Relaxed structures from a DFT study of these cases:
- an O vacancy near the interface of amorphous HfO2 on amorphous InGaZn4O7
- an O vacancy with added H and F near the interface of amorphous HfO2 on amorphous InGaZn4O7

They can include metastable forms and reference structures, such as a clean host or a free molecule. Learned potentials proposed many of the starting structures, and made any amorphous part.

A periodic cell (FGa11HHf40In11O156Zn44, charge +2), relaxed in HSE06:
264
Lattice="11 0 0 0 11 0 0 0 26.5684" pbc="T T T"
O 4.389 8.618 0.082
O 2.933 6.493 0.624
O 10.923 7.144 0.574
In 1.53 2.542 0.82
O 6.763 8.985 0.905
O 9.705 9.528 0.895
Zn 0.161 10.818 1.038
Zn 7.322 7.119 1.122
O 6.153 5.559 1.318
Zn 5.893 1.808 1.438
Zn 2.844 8.397 1.377
O 1.339 4.488 1.455
O 1.846 9.983 1.501
O 5.168 10.989 1.517
In 7.97 10.525 1.575
Zn 4.389 6.014 1.934
O 10.887 1.616 1.982
Zn 3.321 0.071 2.148
Zn 10.153 7.946 2.209
O 7.813 1.446 2.28
O 2.642 1.879 2.447
Zn 5.54 9.178 2.499
O 5.401 3.24 2.612
Ga 9.312 2.364 2.732
O 8.898 4.123 2.66
Zn 6.921 4.373 2.688
O 8.415 7.238 2.792
O 4.237 7.826 2.799
Zn 1.468 5.16 3.224
O 3.446 5.442 3.611
O 7.056 9.954 3.579
Zn 0.986 1.832 3.689
In 3.73 3.218 3.736
O 0.1 6.468 3.671
O 10.267 9.132 3.938
O 3.99 10.542 3.987
In 9.042 5.681 4.114
Zn 5.774 0.223 4.389
O 1.726 3.507 4.428
Zn 8.199 8.637 4.425
O 9.951 1.847 4.469
Ga 3.681 7.11 4.485
O 7.097 4.844 4.617
O 2.193 8.307 4.589
Zn 10.124 10.914 4.706
Ga 0.407 7.902 4.785
O 4.994 2.053 5.037
O 1.273 0.282 5.066
Ga 2.727 10.007 5.139
Zn 6.35 3.338 5.467
O 8.262 7.157 5.679
O 5.048 7.373 5.66
Zn 0.998 4.608 5.924
O 10.008 4.903 5.853
Zn 6.512 6.119 6.044
Zn 9.53 3.009 6.069
O 8.902 10.394 6.118
O 2.263 5.979 6.392
O 6.003 10.835 6.383
Ga 1.169 1.296 6.631
O 0.047 7.876 6.578
O 7.745 2.375 6.747
Zn 5.356 8.967 6.715
Zn 4.643 1.276 6.761
O 3.32 9.514 6.838
Ga 7.677 0.467 6.942
O 0.407 2.912 6.924
O 5.374 4.493 6.889
In 9.462 6.493 7.309
O 2.829 1.107 7.404
Zn 3.691 5.222 7.441
Zn 10.156 9.496 7.351
Zn 1.873 7.487 7.633
O 0.155 0.186 7.708
O 7.676 5.428 7.996
O 6.356 8.291 8.312
In 6.593 3.584 8.396
Ga 2.63 10.383 8.395
O 5.215 1.984 8.516
Zn 0.626 3.826 8.703
O 10.725 5.549 8.73
O 7.689 0.195 8.759
O 9.406 8.34 8.776
O 2.597 4.042 8.895
O 3.498 6.814 8.854
O 1.48 8.99 8.862
Zn 3.3 2.261 9.206
Ga 0.212 0.855 9.421
Zn 4.633 8.291 9.371
Zn 5.754 0.44 9.52
O 4.186 10.189 9.523
In 6.758 6.371 9.563
O 2.014 0.681 9.803
O 10.67 2.524 9.805
In 7.716 9.271 9.775
O 5.36 4.816 10.029
In 10.943 8.901 10.318
O 7.361 3.037 10.404
In 3.292 5.408 10.393
O 10.089 10.842 10.419
Zn 8.261 1.289 10.465
Ga 10.304 5.867 10.463
O 6.076 7.896 10.777
O 8.445 6.062 10.866
O 4.022 1.943 11.105
O 0.496 7.092 11.128
O 6.851 10.956 11.092
Zn 5.546 3.271 11.323
In 3.256 10.863 11.396
O 8.884 8.852 11.513
Zn 8.438 4.191 11.587
O 10.436 4.484 11.698
Zn 10.796 2.554 11.753
O 1.567 9.722 11.942
O 2.277 4.502 12.021
O 3.727 6.717 12.081
Zn 2.078 7.869 12.254
Zn 9.364 10.585 12.281
O 9.083 1.573 12.401
Zn 2.698 2.63 12.36
Ga 5.199 7.766 12.419
O 4.478 9.442 12.419
Zn 8.385 7.292 12.517
Zn 5.995 10.766 12.752
O 1.045 1.696 12.945
Zn 0.521 5.408 13.1
O 5.181 3.935 13.156
O 6.589 7.106 13.433
O 8.209 4.13 13.523
Zn 3.503 5.126 13.453
O 4.407 0.667 13.559
Zn 1.03 10.72 13.709
O 1.437 7.011 13.841
O 9.612 6.627 13.875
O 10.172 9.905 13.914
Ga 8.61 2.41 14.023
Zn 6.495 5.068 13.956
F 6.79 1.825 14.098
O 6.966 9.954 14.347
O 2.955 2.889 14.362
Zn 10.838 8.056 14.393
Zn 3.921 9.951 14.403
O 10.868 4.152 14.594
Hf 4.822 2.321 14.78
O 4.506 8.1 14.875
O 2.11 9.514 14.884
Hf 1.069 2.556 14.996
H 6.556 10.55 14.994
O 3.092 5.564 15.248
O 9.607 1.596 15.31
Hf 9.278 5.242 15.336
Hf 8.943 10.32 15.515
O 1.118 0.714 15.563
O 7.282 5.873 15.557
Hf 2.59 7.517 15.649
Hf 6.512 7.825 15.56
O 5.117 3.942 16.034
O 8.477 8.407 16.003
O 8.18 3.695 16.169
O 0.645 7.801 16.235
O 4.861 1.073 16.29
O 7.618 0.521 16.486
O 1.765 3.29 16.762
O 10.348 9.938 16.769
O 5.919 9.282 16.944
Hf 3.334 4.649 17.033
Hf 1.421 10.281 16.975
O 9.69 6.007 17.12
O 5.667 6.749 17.086
O 3.014 9.03 17.185
Hf 8.722 2.115 17.36
Hf 6.601 4.806 17.38
O 3.061 6.56 17.587
Hf 10.207 7.933 17.609
Hf 5.912 0.224 17.718
O 1.953 0.774 18.145
O 10.194 3.53 18.139
Hf 4.585 8.128 18.097
O 10.213 1.037 18.323
O 7.268 3.07 18.397
Hf 0.889 2.369 18.541
O 4.822 4.457 18.469
O 0.532 9.231 18.733
O 7.666 5.934 18.818
O 7.604 0.557 18.937
O 8.771 8.74 18.913
O 4.824 10.026 19.007
O 2.261 4.028 19.142
Hf 9.501 5.14 19.237
O 0.147 6.615 19.184
O 5.169 1.632 19.28
Hf 9.347 10.674 19.637
O 5.561 7.518 19.823
Hf 4.181 3.381 20.074
Hf 1.617 5.635 20.316
Hf 7.631 7.71 20.253
Hf 7.188 2.119 20.397
O 0.592 2.118 20.536
O 8.612 3.708 20.491
Hf 4.394 0.118 20.592
O 2.658 7.491 20.619
Hf 1.188 8.948 20.553
O 2.444 10.464 20.674
O 8.966 1.198 20.897
O 10.849 4.71 20.866
O 8.94 6.47 20.984
O 3.32 1.828 21.122
O 5.857 3.553 21.126
O 10.859 10.439 21.072
O 3.413 4.921 21.295
O 8.325 9.582 21.273
O 6.188 0.59 21.455
Hf 9.977 2.799 21.651
Hf 4.668 7.452 21.684
Hf 1.586 0.916 21.888
O 4.729 9.513 21.869
O 10.971 7.959 22.046
O 6.703 8.011 22.136
O 1.327 5.872 22.421
O 5.683 5.948 22.639
Hf 10.074 5.973 22.591
O 7.758 2.577 22.693
Hf 6.624 10.049 22.682
O 1.58 3.09 22.896
Hf 9.917 9.893 22.884
O 10.819 1.159 23.017
Hf 6.471 4.137 23.022
O 1.512 9.688 22.982
Hf 2.809 4.524 23.219
O 10.21 3.989 23.3
O 3.537 7.411 23.37
O 8.187 5.511 23.473
Hf 1.503 7.674 23.51
O 4.561 3.495 23.649
O 8.287 10.896 23.577
O 2.531 0.898 23.718
O 8.871 8.239 23.749
Hf 7.073 7.136 24.108
O 5.705 0.643 24.255
O 10.911 6.74 24.531
O 6.086 8.951 24.476
Hf 0.399 2.501 24.57
Hf 7.7 1.513 24.654
O 2.395 5.727 24.827
O 10.749 9.715 24.783
Hf 4.071 1.862 24.875
O 7.13 3.589 25.004
Zn 9.054 4.165 25.001
Hf 1.838 10.444 24.965
O 9.47 2.116 25.187
O 5.577 6.131 25.237
O 2.104 8.441 25.303
Hf 3.886 7.167 25.445
O 2.338 2.975 25.469
Hf 9.822 8.141 25.686
O 3.636 0.043 25.813
O 10.917 4.146 25.802
O 8.158 7.052 25.909
O 0.838 0.921 26.017
Hf 5.547 10.197 26.075
O 7.262 0.399 26.314
Zn 5.866 4.416 26.291
O 5.039 2.635 26.42
Hf 1.06 5.676 26.423

A periodic cell (FGa11HHf40In11O156Zn44, charge +2), relaxed in HSE06:
264
Lattice="11 0 0 0 11 0 0 0 26.5684" pbc="T T T"
O 4.393 8.62 0.079
O 2.938 6.495 0.62
O 10.928 7.143 0.569
In 1.524 2.542 0.824
O 6.767 8.985 0.902
O 9.709 9.526 0.892
Zn 0.165 10.816 1.033
Zn 7.323 7.119 1.114
O 6.155 5.559 1.315
Zn 5.894 1.808 1.434
Zn 2.845 8.398 1.367
O 1.339 4.492 1.457
O 1.848 9.982 1.508
O 5.17 10.99 1.51
In 7.974 10.525 1.569
Zn 4.39 6.014 1.931
O 10.886 1.612 1.984
Zn 3.324 0.073 2.144
Zn 10.158 7.945 2.205
O 7.812 1.444 2.279
O 2.641 1.878 2.449
Zn 5.539 9.183 2.492
O 5.399 3.241 2.608
Ga 9.312 2.36 2.732
O 8.899 4.119 2.657
Zn 6.921 4.371 2.683
O 8.418 7.234 2.788
O 4.237 7.83 2.795
Zn 1.47 5.163 3.226
O 3.448 5.446 3.612
O 7.058 9.952 3.579
Zn 0.986 1.825 3.692
In 3.73 3.217 3.733
O 0.1 6.47 3.677
O 10.261 9.13 3.944
O 3.995 10.542 3.983
In 9.045 5.675 4.109
Zn 5.78 0.218 4.395
O 1.725 3.506 4.426
Zn 8.195 8.622 4.409
O 9.947 1.841 4.471
Ga 3.686 7.117 4.478
O 7.099 4.84 4.613
O 2.19 8.304 4.606
Zn 10.114 10.909 4.713
Ga 0.401 7.903 4.795
O 4.995 2.053 5.035
O 1.27 0.279 5.071
Ga 2.731 10.01 5.135
Zn 6.351 3.336 5.467
O 8.261 7.153 5.679
O 5.051 7.38 5.657
Zn 0.994 4.593 5.923
O 10.006 4.894 5.851
Zn 6.508 6.119 6.031
Zn 9.525 3.001 6.07
O 8.905 10.402 6.14
O 2.256 5.963 6.399
O 6.011 10.842 6.393
Ga 1.16 1.284 6.64
O 0.031 7.873 6.59
Zn 5.369 8.971 6.72
Zn 4.639 1.277 6.757
O 7.743 2.377 6.758
O 3.344 9.536 6.829
O 0.398 2.901 6.929
O 5.38 4.501 6.885
Ga 7.679 0.471 6.967
In 9.462 6.478 7.304
O 2.826 1.116 7.407
Zn 3.691 5.211 7.445
Zn 10.128 9.488 7.374
Zn 1.873 7.464 7.626
O 0.164 0.166 7.728
O 7.686 5.428 8.001
O 6.368 8.3 8.321
In 6.592 3.591 8.396
Ga 2.643 10.387 8.386
O 5.21 1.994 8.509
Zn 0.629 3.82 8.705
O 10.741 5.555 8.728
O 7.703 0.2 8.787
O 3.503 6.804 8.85
O 9.413 8.352 8.842
O 1.524 8.969 8.847
O 2.598 4.04 8.901
Zn 3.296 2.257 9.212
Ga 0.215 0.848 9.436
Zn 4.629 8.288 9.363
Zn 5.741 0.452 9.513
In 6.753 6.386 9.549
O 4.19 10.185 9.517
O 2.021 0.668 9.807
O 10.681 2.517 9.813
In 7.704 9.288 9.835
O 5.36 4.822 10.022
In 0.015 8.905 10.295
O 7.354 3.061 10.404
In 3.299 5.409 10.397
O 10.125 10.794 10.438
Zn 8.207 1.303 10.509
Ga 10.305 5.878 10.454
O 6.054 7.892 10.777
O 8.446 6.069 10.853
O 6.784 0.014 11.104
O 4.025 1.938 11.112
O 0.465 7.111 11.16
Zn 5.543 3.281 11.324
In 3.281 10.853 11.395
Zn 8.442 4.194 11.584
O 10.436 4.499 11.693
O 8.724 8.912 11.657
Zn 10.813 2.575 11.759
O 1.59 9.717 11.94
O 2.277 4.506 12.021
O 3.722 6.727 12.085
Zn 2.09 7.875 12.28
Zn 9.459 10.621 12.293
O 9.095 1.597 12.386
Zn 2.71 2.635 12.366
Ga 5.197 7.776 12.427
Zn 8.394 7.217 12.512
O 4.503 9.464 12.451
Zn 5.994 10.862 12.817
O 1.056 1.7 12.946
Zn 0.516 5.42 13.107
O 5.173 3.937 13.151
H 7.676 9.332 13.296
O 6.574 7.074 13.436
O 8.206 4.136 13.518
Zn 3.502 5.129 13.459
O 4.394 0.681 13.605
Zn 1.063 10.727 13.725
O 9.621 6.624 13.889
O 1.432 7.018 13.855
O 10.223 9.917 13.924
Ga 8.608 2.418 14.023
Zn 6.484 5.055 13.974
O 7.261 9.835 14.02
F 6.785 1.824 14.074
O 2.963 2.909 14.367
Zn 10.837 8.071 14.398
Zn 3.949 9.954 14.438
O 10.869 4.147 14.587
Hf 4.826 2.332 14.801
O 4.51 8.095 14.881
O 2.129 9.519 14.9
Hf 1.08 2.564 14.996
O 9.608 1.583 15.294
Hf 9.283 5.232 15.345
O 3.084 5.573 15.252
Hf 8.9 10.341 15.479
O 1.136 0.725 15.567
O 7.293 5.868 15.567
Hf 6.509 7.805 15.565
Hf 2.581 7.523 15.663
O 5.131 3.98 16.02
O 8.455 8.418 16.021
O 8.184 3.679 16.153
O 0.641 7.81 16.248
O 4.811 1.144 16.347
O 7.6 0.54 16.447
O 10.328 9.947 16.728
O 1.766 3.3 16.762
O 5.897 9.296 16.893
Hf 3.34 4.655 17.033
Hf 1.398 10.29 16.978
O 9.689 6.015 17.119
O 5.675 6.755 17.094
O 2.988 9.03 17.217
Hf 8.724 2.103 17.358
Hf 6.609 4.806 17.385
O 3.07 6.562 17.593
Hf 10.164 7.962 17.581
Hf 5.92 0.229 17.677
O 1.949 0.776 18.148
O 10.195 3.534 18.133
Hf 4.588 8.143 18.092
O 10.226 1.039 18.309
O 7.279 3.081 18.392
Hf 0.894 2.377 18.538
O 4.83 4.452 18.463
O 0.453 9.274 18.741
O 7.671 5.941 18.82
O 7.626 0.574 18.9
O 8.738 8.752 18.902
O 4.856 10.028 18.992
O 2.27 4.032 19.138
Hf 9.511 5.148 19.235
O 0.154 6.635 19.186
O 5.185 1.637 19.279
Hf 9.367 10.67 19.623
O 5.561 7.521 19.816
Hf 4.188 3.378 20.07
Hf 1.623 5.646 20.303
Hf 7.63 7.711 20.252
Hf 7.194 2.118 20.384
O 0.6 2.122 20.535
O 8.617 3.714 20.488
Hf 1.179 8.946 20.536
Hf 4.402 0.116 20.575
O 2.661 7.503 20.607
O 2.448 10.457 20.652
O 8.974 1.198 20.879
O 10.858 4.713 20.857
O 8.949 6.476 20.98
O 3.326 1.822 21.114
O 5.864 3.552 21.121
O 10.87 10.448 21.076
O 3.427 4.937 21.281
O 8.338 9.582 21.271
O 6.197 0.585 21.441
Hf 9.981 2.799 21.644
Hf 4.669 7.453 21.676
Hf 1.592 0.907 21.878
O 4.73 9.516 21.86
O 10.973 7.973 22.043
O 6.704 8.016 22.13
O 1.333 5.885 22.409
O 5.69 5.951 22.633
Hf 10.083 5.974 22.584
O 7.767 2.576 22.686
Hf 6.624 10.053 22.678
O 1.601 3.11 22.9
Hf 9.914 9.896 22.875
O 10.828 1.168 23.009
Hf 6.481 4.138 23.014
O 1.534 9.696 22.975
Hf 2.826 4.546 23.204
O 10.22 3.991 23.291
O 3.539 7.402 23.362
O 8.194 5.513 23.465
Hf 1.506 7.685 23.503
O 4.569 3.501 23.645
O 8.289 10.899 23.572
O 2.522 0.913 23.718
O 8.87 8.243 23.747
Hf 7.077 7.137 24.101
O 5.71 0.643 24.247
O 10.916 6.742 24.523
O 6.085 8.95 24.471
Hf 0.417 2.503 24.562
Hf 7.706 1.516 24.65
O 2.401 5.726 24.826
O 10.758 9.709 24.771
Hf 4.073 1.87 24.87
O 7.139 3.593 24.997
Zn 9.065 4.163 24.992
Hf 1.843 10.449 24.958
O 9.48 2.117 25.175
O 5.581 6.133 25.233
O 2.113 8.444 25.297
Hf 3.89 7.169 25.44
O 2.346 2.969 25.485
Hf 9.826 8.139 25.679
O 3.642 0.045 25.803
O 10.925 4.144 25.797
O 8.161 7.052 25.904
O 0.838 0.918 26.015
Hf 5.55 10.2 26.067
O 7.267 0.398 26.308
Zn 5.873 4.418 26.284
O 5.053 2.634 26.412
Hf 1.065 5.675 26.42

A periodic cell (FGa11HHf40In11O156Zn44, charge +1, net moment 1 μB), relaxed in HSE06:
264
Lattice="11 0 0 0 11 0 0 0 26.5684" pbc="T T T"
O 4.428 8.628 0.085
O 2.982 6.483 0.609
O 10.969 7.127 0.561
In 1.465 2.551 0.844
O 6.8 8.984 0.889
O 9.725 9.508 0.89
Zn 0.15 10.819 1.029
Zn 7.344 7.111 1.102
O 6.169 5.554 1.305
Zn 2.866 8.397 1.333
Zn 5.894 1.816 1.429
O 1.886 10.005 1.369
O 1.318 4.512 1.464
O 5.17 10.997 1.491
In 7.993 10.529 1.561
Zn 4.404 6.004 1.934
O 10.851 1.608 2.009
Zn 3.32 0.093 2.127
Zn 10.165 7.919 2.196
O 7.8 1.45 2.274
Zn 5.553 9.189 2.449
O 2.605 1.883 2.473
O 5.349 3.258 2.579
O 8.86 4.128 2.705
Zn 6.882 4.375 2.709
Ga 9.284 2.372 2.761
O 8.417 7.251 2.794
O 4.248 7.845 2.785
Zn 1.458 5.192 3.226
O 3.439 5.478 3.627
O 7.041 9.971 3.568
Zn 0.966 1.859 3.712
In 3.703 3.232 3.743
O 0.084 6.491 3.689
O 10.267 9.157 3.932
O 3.956 10.57 3.98
In 8.997 5.706 4.138
Zn 5.745 0.218 4.394
O 1.7 3.545 4.444
Zn 8.19 8.667 4.421
O 9.935 1.871 4.494
Ga 3.695 7.163 4.464
O 7.033 4.887 4.633
O 2.188 8.337 4.615
Zn 10.118 10.934 4.709
Ga 0.396 7.927 4.799
O 4.971 2.083 5.045
O 1.255 0.315 5.095
Ga 2.715 10.046 5.163
Zn 6.315 3.376 5.514
O 8.215 7.194 5.69
O 5.015 7.419 5.693
Zn 0.95 4.642 5.939
O 9.956 4.94 5.877
Zn 9.501 3.04 6.092
Zn 6.466 6.15 6.092
O 8.872 10.426 6.101
O 5.977 10.864 6.388
O 2.191 5.999 6.471
O 0.003 7.915 6.584
Ga 1.143 1.342 6.654
O 7.713 2.426 6.742
Zn 4.62 1.312 6.776
Zn 5.314 8.999 6.782
Ga 7.655 0.519 6.923
O 5.318 4.524 6.928
O 3.315 9.604 6.87
O 0.375 2.957 6.953
In 9.394 6.544 7.333
Zn 10.131 9.547 7.348
O 2.802 1.177 7.433
Zn 3.639 5.262 7.498
O 0.112 0.24 7.722
Zn 1.805 7.497 7.69
O 7.577 5.531 8.06
O 6.296 8.341 8.404
Ga 2.596 10.436 8.438
O 5.193 2.021 8.536
In 6.535 3.662 8.463
O 7.682 0.255 8.726
Zn 0.585 3.892 8.738
O 10.649 5.598 8.747
O 9.38 8.395 8.772
O 3.471 6.868 8.91
O 1.44 9.032 8.865
O 2.549 4.117 8.959
Zn 3.26 2.325 9.21
Ga 0.171 0.921 9.434
Zn 5.739 0.457 9.506
Zn 4.577 8.349 9.499
O 4.138 10.248 9.587
In 6.663 6.46 9.68
O 1.963 0.721 9.819
O 10.608 2.582 9.819
In 7.712 9.323 9.775
O 5.327 4.851 10.102
In 10.908 8.963 10.329
O 7.324 3.078 10.444
O 10.053 10.911 10.438
Zn 8.207 1.317 10.481
In 3.288 5.477 10.466
Ga 10.226 5.934 10.478
O 8.38 6.132 10.906
O 5.962 8 10.925
O 6.87 10.903 11.014
O 3.901 2.071 11.099
O 0.457 7.135 11.112
Zn 5.502 3.232 11.397
O 8.902 8.887 11.513
In 3.24 10.964 11.458
Zn 8.368 4.268 11.635
O 10.381 4.549 11.702
Zn 10.603 2.601 11.775
O 1.542 9.773 11.935
O 2.251 4.625 12.098
O 3.674 6.861 12.123
Zn 2.018 7.924 12.19
Zn 2.524 2.71 12.328
Zn 9.412 10.621 12.313
O 8.942 1.57 12.463
Zn 8.3 7.396 12.57
Ga 5.088 7.928 12.652
O 4.586 9.777 12.661
Zn 6.414 10.524 12.805
F 5.83 1.47 13.013
O 0.877 1.836 12.97
Zn 0.522 5.446 13.074
O 5.134 3.995 13.219
O 6.536 7.028 13.434
O 3.394 0.796 13.549
O 8.234 4.187 13.57
Zn 3.472 5.123 13.577
Zn 1.117 10.78 13.735
O 1.42 7.086 13.812
O 9.548 6.721 13.913
O 10.214 9.952 13.93
Zn 6.513 5.087 13.958
Ga 8.404 2.406 14.092
O 2.882 2.942 14.341
O 7.177 9.588 14.272
Zn 10.815 8.104 14.381
Hf 4.76 2.286 14.636
O 10.96 4.373 14.661
O 4.529 8.122 14.71
Zn 4.102 10.146 14.742
H 7.032 2.039 14.76
O 2.209 9.571 14.926
Hf 0.891 2.576 15.002
O 9.752 1.917 15.302
Hf 9.307 5.316 15.379
O 3.11 5.629 15.407
Hf 8.784 10.139 15.442
Hf 2.577 7.589 15.502
Hf 6.497 7.789 15.541
O 1.103 0.723 15.572
O 7.25 5.868 15.622
O 4.916 0.647 15.87
O 5.047 3.691 16.044
O 8.484 8.277 16.141
O 0.685 7.79 16.221
O 8.248 3.824 16.302
O 7.732 0.487 16.486
O 10.345 9.888 16.631
O 1.767 3.239 16.747
Hf 1.389 10.236 16.911
O 5.405 6.615 17.008
O 5.922 9.139 16.972
Hf 3.337 4.538 17.123
O 9.825 6.003 17.208
O 2.955 8.769 17.21
Hf 8.841 2.117 17.265
Hf 6.616 4.712 17.394
Hf 5.955 0.099 17.631
Hf 10.204 7.977 17.575
O 2.029 0.686 18.083
O 10.284 3.482 18.137
O 2.955 6.209 18.22
Hf 4.522 7.954 18.203
O 10.244 0.988 18.276
O 7.286 2.862 18.335
Hf 0.958 2.269 18.522
O 4.885 4.268 18.474
O 0.389 9.404 18.695
O 7.661 5.785 18.756
O 8.785 8.676 18.917
O 4.806 9.925 18.915
O 7.555 0.295 18.966
O 2.354 3.798 19.135
O 5.137 1.499 19.171
Hf 9.537 5.079 19.214
O 0.333 6.903 19.319
Hf 9.417 10.6 19.577
O 5.684 7.462 19.832
Hf 1.882 5.685 20.029
Hf 4.221 3.229 20.076
Hf 7.235 1.99 20.316
Hf 7.699 7.721 20.315
O 8.661 3.642 20.412
Hf 1.126 8.775 20.417
O 0.679 2.001 20.527
O 2.833 7.562 20.533
Hf 4.395 10.985 20.521
O 2.446 10.307 20.584
O 10.979 4.688 20.714
O 9.025 1.139 20.813
O 9.023 6.414 20.908
O 5.921 3.422 21.087
O 3.559 4.965 21.149
O 10.921 10.35 21.072
O 3.367 1.668 21.159
O 8.397 9.526 21.28
O 6.193 0.52 21.398
Hf 10.056 2.736 21.569
Hf 4.725 7.416 21.666
Hf 1.621 0.714 21.855
O 4.751 9.465 21.866
O 10.979 7.994 22.082
O 6.745 8.005 22.164
O 1.437 5.975 22.283
Hf 10.257 5.898 22.445
O 5.751 5.897 22.609
O 7.855 2.529 22.652
Hf 6.615 10.064 22.722
O 10.869 1.171 22.937
Hf 9.92 9.874 22.867
O 1.762 3.267 22.964
Hf 6.569 4.087 22.951
O 1.657 9.725 23.025
Hf 2.975 4.696 23.112
O 10.327 3.958 23.184
O 3.582 7.321 23.339
O 8.297 5.51 23.403
Hf 1.545 7.71 23.495
O 8.314 10.903 23.544
O 4.644 3.503 23.613
O 2.374 1.004 23.793
O 8.86 8.293 23.802
Hf 7.147 7.092 24.093
O 5.759 0.596 24.204
Hf 0.57 2.477 24.489
O 10.97 6.722 24.49
O 6.076 8.899 24.483
Hf 7.778 1.525 24.637
Hf 4.079 1.911 24.845
O 2.466 5.713 24.817
O 10.81 9.677 24.756
O 7.214 3.6 24.94
Zn 9.171 4.152 24.879
Hf 1.87 10.443 25.031
O 9.566 2.118 25.084
O 5.628 6.122 25.225
O 2.168 8.417 25.299
Hf 3.948 7.172 25.434
O 2.43 2.922 25.6
O 3.703 0.048 25.737
O 0.021 4.113 25.735
Hf 9.865 8.111 25.661
O 8.211 7.002 25.91
O 0.832 0.914 26.04
Hf 5.592 10.202 26.036
Zn 5.944 4.414 26.243
O 7.318 0.387 26.286
O 5.16 2.609 26.349
Hf 1.113 5.666 26.386
